Relaxed crystal structures

Sc4CoNi2 (R-3m), relaxed in r2SCAN:
{"group": "R-3m", "cell": {"a": 4.41, "c": 21.684}, "sites": [["Sc", "6c", 0, 0, 0.1247], ["Sc", "6c", 0, 0, 0.3763], ["Co", "3a", 0, 0, 0], ["Ni", "6c", 0, 0, 0.254]]}

Sc4CoNi2 (R-3m), relaxed in revTPSS:
{"group": "R-3m", "cell": {"a": 4.377, "c": 21.511}, "sites": [["Sc", "6c", 0, 0, 0.1246], ["Sc", "6c", 0, 0, 0.3764], ["Co", "3a", 0, 0, 0], ["Ni", "6c", 0, 0, 0.2548]]}

Sc6Fe2Al (Immm), relaxed in r2SCAN:
{"group": "Immm", "cell": {"a": 8.933, "b": 8.816, "c": 9.317}, "sites": [["Sc", "8l", 0, 0.2939, 0.2392], ["Sc", "8m", 0.2084, 0, 0.1842], ["Sc", "8n", 0.2804, 0.3147, 0], ["Fe", "4g", 0, 0.1301, 0], ["Fe", "4i", 0, 0, 0.3833], ["Al", "2b", 0, 0.5, 0.5], ["Al", "2d", 0.5, 0, 0.5]]}

PaSc2Fe (Pnma), relaxed in r2SCAN:
{"group": "Pnma", "cell": {"a": 6.529, "b": 9.059, "c": 5.841}, "sites": [["Pa", "4c", 0.0607, 0.25, 0.1451], ["Sc", "8d", 0.167, 0.0649, 0.6681], ["Fe", "4c", 0.3553, 0.25, 0.9879]]}

PaSc2Fe (Cmcm), relaxed in r2SCAN:
{"group": "Cmcm", "cell": {"a": 3.418, "b": 11.01, "c": 9.015}, "sites": [["Pa", "4c", 0, 0.4115, 0.25], ["Sc", "8f", 0, 0.1407, 0.0714], ["Fe", "4c", 0, 0.7742, 0.25]]}

Sc8CoCu2 (C2/m), relaxed in r2SCAN:
{"group": "C2/m", "cell": {"a": 15.764, "b": 4.738, "c": 6.216, "beta": 108.69}, "sites": [["Sc", "4i", 0.0935, 0, 0.442], ["Sc", "4i", 0.1663, 0, 0.9716], ["Sc", "4i", 0.3041, 0, 0.6929], ["Sc", "4i", 0.47, 0, 0.2084], ["Co", "2a", 0, 0, 0], ["Cu", "4i", 0.3173, 0, 0.2922]]}

Sc4CoNi2 (I4/mmm), relaxed in r2SCAN:
{"group": "I4/mmm", "cell": {"a": 3.186, "c": 23.506}, "sites": [["Co", "2a", 0, 0, 0], ["Ni", "4e", 0, 0, 0.1343], ["Sc", "4e", 0, 0, 0.4347], ["Sc", "4e", 0, 0, 0.3035]]}

Sc4CoNi2 (I4/mmm), relaxed in revTPSS:
{"group": "I4/mmm", "cell": {"a": 3.113, "c": 24.022}, "sites": [["Co", "2a", 0, 0, 0], ["Ni", "4e", 0, 0, 0.1305], ["Sc", "4e", 0, 0, 0.4362], ["Sc", "4e", 0, 0, 0.3057]]}

Sc4CoNi2 (I4/mmm), no spin, relaxed in r2SCAN:
{"group": "I4/mmm", "cell": {"a": 3.107, "c": 24.504}, "sites": [["Co", "2a", 0, 0, 0], ["Ni", "4e", 0, 0, 0.1294], ["Sc", "4e", 0, 0, 0.4364], ["Sc", "4e", 0, 0, 0.307]]}

Sc3Fe (Cmcm), relaxed in r2SCAN:
{"group": "Cmcm", "cell": {"a": 3.487, "b": 11.304, "c": 8.444}, "sites": [["Sc", "4c", 0, 0.4327, 0.25], ["Sc", "8f", 0, 0.1419, 0.0613], ["Fe", "4c", 0, 0.7584, 0.25]]}
